Relaxed point defects in Fe4MnGe (Cmmm)

Each is one defect in a periodic cell, named by the atoms that it adds and removes. Nearby atoms may have rearranged, and its site needn't be the most stable one. Unless it was free, the lattice is the bulk crystal's, which may come from another functional.

One Mn vacancy (Fe64Ge16Mn15, net moment 2 μB), relaxed in r2SCAN:
95
Lattice="-8.2752 0 -8.2653 0 -8.6126 8.2653 -16.5504 -17.2253 16.5306" pbc="T T T"
Fe -8.275 -1.415 -6.384
Fe -8.275 -2.825 -4.154
Fe -6.219 -1.512 -4.147
Fe -10.333 -5.796 -2.063
Ge -8.275 -4.245 -2.074
Fe -6.206 -2.794 -2.067
Fe -4.132 -1.5 -2.056
Fe -10.205 -7.185 0
Fe -8.275 -5.704 0
Mn -6.192 -4.301 0
Fe -4.125 -2.825 0
Fe -1.94 -1.48 0
Fe -8.275 -7.146 1.93
Fe -16.55 -10.095 2.082
Fe -12.407 -10.112 2.056
Ge -10.375 -8.584 2.085
Ge -6.176 -8.584 2.085
Fe -6.217 -5.796 2.063
Ge -4.136 -4.269 2.064
Fe -2.06 -2.793 2.066
Fe -12.413 -11.447 4.133
Fe -14.494 -10.124 4.147
Fe -10.332 -10.124 4.118
Mn -12.413 -8.633 4.133
Mn -8.275 -8.627 4.081
Fe -6.207 -7.141 4.125
Fe -4.138 -5.813 4.133
Mn -2.064 -4.317 4.134
Fe -16.55 -11.437 4.154
Fe -18.619 -14.412 6.2
Fe -14.482 -14.412 6.2
Ge -16.55 -12.901 6.189
Ge -12.414 -12.882 6.201
Fe -14.491 -11.406 6.199
Fe -10.344 -11.406 6.198
Fe -12.419 -10.112 6.209
Fe -8.275 -10.095 6.184
Ge -6.201 -8.579 6.195
Ge -2.1 -8.584 6.18
Fe -4.127 -7.099 6.204
Fe -18.634 -15.76 8.265
Fe -14.467 -15.76 8.265
Fe -16.55 -14.432 8.265
Fe -12.407 -14.435 8.265
Mn -14.459 -12.939 8.265
Mn -10.358 -12.913 8.265
Fe -12.425 -11.438 8.265
Fe -8.275 -11.425 8.265
Fe -10.355 -10.113 8.265
Fe -6.195 -10.113 8.265
Mn -8.275 -8.628 8.265
Mn -4.088 -8.626 8.265
Fe -20.694 -18.725 10.322
Ge -18.625 -17.192 10.336
Ge -14.476 -17.192 10.336
Fe -16.55 -15.725 10.343
Fe -12.403 -15.712 10.327
Fe -14.482 -14.412 10.33
Fe -10.333 -14.408 10.328
Ge -12.414 -12.882 10.329
Ge -8.275 -12.858 10.34
Fe -10.344 -11.406 10.333
Fe -6.206 -11.406 10.333
Fe -20.688 -20.06 12.398
Fe -18.607 -18.737 12.412
Mn -20.688 -17.245 12.398
Fe -14.482 -15.753 12.406
Fe -10.343 -15.753 12.39
Fe -12.413 -14.426 12.398
Fe -8.275 -14.447 12.387
Mn -10.339 -12.929 12.396
Mn -6.211 -12.929 12.396
Mn -16.55 -17.239 12.45
Ge -14.451 -17.197 14.446
Fe -22.768 -23.021 14.468
Ge -20.687 -21.494 14.467
Fe -18.61 -20.019 14.465
Ge -10.349 -17.192 14.46
Fe -12.423 -15.712 14.469
Fe -8.275 -15.725 14.453
Fe -16.55 -18.641 14.65
Fe -22.896 -24.41 16.531
Fe -20.693 -23.048 16.531
Mn -18.641 -21.552 16.531
Fe -16.55 -20.121 16.531
Fe -14.61 -18.705 16.531
Mn -12.462 -17.238 16.531
Fe -20.698 -24.324 18.592
Fe -18.619 -23.024 18.596
Ge -16.55 -21.514 18.607
Fe -14.491 -20.019 18.596
Fe -18.618 -24.366 20.671
Fe -16.55 -23.059 20.674
Mn -14.487 -21.542 20.665
Fe -16.55 -24.371 22.866

One Fe vacancy (Fe63Ge16Mn16, net moment 2 μB), relaxed in r2SCAN:
95
Lattice="-8.2752 0 -8.2653 0 -8.6126 8.2653 -16.5504 -17.2253 16.5306" pbc="T T T"
Fe -8.275 -1.486 -6.199
Fe -8.275 -2.834 -4.131
Fe -6.205 -1.514 -4.134
Fe -10.344 -5.8 -2.07
Ge -8.275 -4.281 -2.075
Fe -6.211 -2.803 -2.066
Fe -4.138 -1.483 -2.066
Fe -10.344 -7.142 0.001
Fe -8.275 -5.822 -0.013
Mn -6.211 -4.308 0.002
Fe -4.144 -2.839 0.006
Fe -2.07 -1.514 0.002
Fe -12.433 -10.113 2.066
Ge -10.347 -8.577 2.066
Ge -6.203 -8.577 2.066
Fe -8.275 -7.104 2.066
Fe -6.209 -5.796 2.066
Ge -4.152 -4.278 2.066
Fe -2.081 -2.801 2.066
Fe -12.419 -11.452 4.126
Fe -16.55 -11.419 4.102
Fe -10.346 -10.127 4.131
Mn -12.407 -8.626 4.128
Mn -8.275 -8.629 4.136
Fe -6.207 -7.142 4.132
Fe -4.136 -5.821 4.129
Mn -2.069 -4.323 4.135
Fe -14.463 -10.102 4.153
Fe -18.619 -14.412 6.202
Fe -14.482 -14.412 6.202
Ge -16.55 -12.893 6.208
Ge -12.413 -12.882 6.199
Fe -14.487 -11.416 6.198
Fe -10.339 -11.416 6.2
Fe -12.413 -10.095 6.199
Fe -8.275 -10.109 6.221
Ge -6.203 -8.577 6.189
Ge -2.072 -8.577 6.209
Fe -4.138 -7.106 6.199
Fe -10.362 -10.102 8.245
Fe -6.188 -10.102 8.245
Fe -18.621 -15.763 8.273
Fe -14.48 -15.763 8.273
Fe -16.55 -14.431 8.263
Fe -12.414 -14.434 8.269
Mn -14.481 -12.936 8.263
Mn -10.339 -12.921 8.267
Fe -12.407 -11.452 8.272
Fe -8.275 -11.419 8.296
Mn -4.132 -8.626 8.269
Mn -16.55 -17.286 8.394
Fe -20.668 -18.725 10.332
Ge -18.558 -17.216 10.332
Ge -14.542 -17.216 10.332
Fe -16.55 -15.661 10.332
Fe -12.427 -15.735 10.332
Fe -14.472 -14.404 10.332
Fe -10.342 -14.409 10.332
Ge -12.398 -12.89 10.332
Ge -8.275 -12.908 10.332
Fe -10.285 -11.352 10.332
Fe -6.265 -11.352 10.332
Mn -16.55 -17.286 12.269
Fe -20.682 -20.065 12.392
Fe -18.637 -18.715 12.418
Mn -20.694 -17.239 12.394
Fe -14.48 -15.763 12.39
Fe -10.344 -15.755 12.397
Fe -12.414 -14.434 12.394
Fe -8.275 -14.434 12.411
Mn -10.339 -12.921 12.396
Mn -6.211 -12.921 12.396
Fe -16.55 -18.722 14.442
Fe -22.757 -23.025 14.461
Ge -20.688 -21.494 14.464
Fe -18.614 -20.028 14.464
Ge -14.478 -17.19 14.475
Ge -10.347 -17.19 14.454
Fe -12.413 -15.718 14.464
Fe -8.275 -15.734 14.483
Fe -22.757 -24.367 16.532
Fe -20.686 -23.046 16.534
Mn -18.619 -21.548 16.528
Fe -16.55 -20.059 16.528
Fe -14.48 -18.739 16.532
Mn -16.55 -17.242 16.527
Mn -12.419 -17.239 16.535
Fe -20.674 -24.348 18.597
Fe -18.629 -23.017 18.597
Ge -16.55 -21.487 18.597
Fe -14.47 -20.027 18.597
Fe -18.621 -24.375 20.655
Fe -16.55 -23.044 20.666
Mn -14.481 -21.548 20.666
Fe -16.55 -24.347 22.71

One Ge vacancy (Fe64Ge15Mn16, net moment 0.8 μB), relaxed in r2SCAN:
95
Lattice="-8.2752 0 -8.2653 0 -8.6126 8.2653 -16.5504 -17.2253 16.5306" pbc="T T T"
Fe -8.236 -1.463 -6.199
Fe -6.202 -1.474 -4.165
Fe -8.271 -2.836 -4.139
Fe -10.355 -5.802 -2.062
Ge -8.278 -4.286 -2.07
Fe -6.205 -2.809 -2.067
Fe -4.14 -1.478 -2.096
Fe -10.347 -7.15 0.003
Fe -8.282 -5.829 0.002
Mn -6.202 -4.365 -0.005
Fe -4.137 -2.859 -0.007
Fe -2.072 -1.529 0.007
Fe -16.56 -10.12 2.066
Fe -12.419 -10.146 2.066
Ge -10.366 -8.588 2.066
Fe -6.193 -8.482 2.066
Fe -8.253 -7.128 2.066
Fe -6.139 -5.911 2.066
Ge -4.127 -4.297 2.066
Fe -2.066 -2.82 2.066
Fe -16.549 -11.477 4.129
Fe -12.412 -11.472 4.139
Fe -14.479 -10.159 4.12
Fe -10.347 -10.142 4.126
Mn -12.417 -8.644 4.123
Mn -8.285 -8.638 4.131
Fe -6.233 -7.186 4.14
Fe -4.135 -5.883 4.096
Mn -2.066 -4.344 4.127
Fe -18.63 -14.415 6.194
Fe -14.471 -14.409 6.233
Ge -16.553 -12.898 6.203
Ge -12.411 -12.881 6.206
Fe -14.48 -11.422 6.199
Fe -10.346 -11.42 6.2
Fe -12.415 -10.091 6.229
Fe -8.269 -10.12 6.203
Ge -6.208 -8.597 6.235
Ge -2.062 -8.594 6.207
Fe -4.136 -7.111 6.186
Fe -18.574 -15.78 8.25
Fe -14.48 -15.76 8.278
Fe -16.543 -14.432 8.275
Fe -12.419 -14.431 8.261
Mn -14.482 -12.924 8.277
Mn -10.354 -12.937 8.264
Fe -8.273 -11.477 8.269
Fe -12.417 -11.437 8.272
Fe -6.204 -10.159 8.278
Fe -10.34 -10.128 8.277
Mn -8.252 -8.649 8.273
Mn -4.142 -8.644 8.275
Mn -20.679 -17.172 8.381
Fe -20.721 -18.739 10.332
Ge -18.658 -17.177 10.332
Ge -14.479 -17.211 10.332
Fe -16.553 -15.724 10.332
Fe -12.419 -15.721 10.332
Fe -14.491 -14.402 10.332
Fe -10.364 -14.406 10.332
Ge -12.431 -12.89 10.332
Ge -8.281 -12.912 10.332
Fe -6.208 -11.472 10.332
Fe -10.345 -11.429 10.332
Mn -20.679 -17.172 12.283
Fe -20.692 -20.05 12.391
Fe -18.615 -18.74 12.386
Mn -16.527 -17.262 12.39
Fe -14.48 -15.76 12.385
Fe -10.347 -15.763 12.395
Fe -12.419 -14.431 12.403
Fe -8.282 -14.442 12.396
Mn -6.202 -12.978 12.403
Mn -10.354 -12.937 12.399
Fe -22.746 -23.021 14.43
Ge -14.483 -17.209 14.428
Ge -20.687 -21.493 14.457
Fe -18.621 -20.032 14.463
Fe -16.544 -18.733 14.46
Ge -10.337 -17.207 14.456
Fe -12.411 -15.724 14.478
Fe -8.267 -15.724 14.468
Fe -22.784 -24.412 16.523
Mn -18.616 -21.569 16.536
Fe -16.547 -20.061 16.537
Mn -16.56 -17.25 16.533
Fe -20.685 -23.108 16.567
Fe -14.477 -18.699 16.563
Fe -18.679 -23.135 18.597
Ge -16.554 -21.496 18.597
Fe -14.49 -20.01 18.597
Fe -18.574 -24.393 20.679
Fe -16.543 -23.045 20.654
Mn -14.482 -21.536 20.651
Fe -16.542 -24.337 22.726
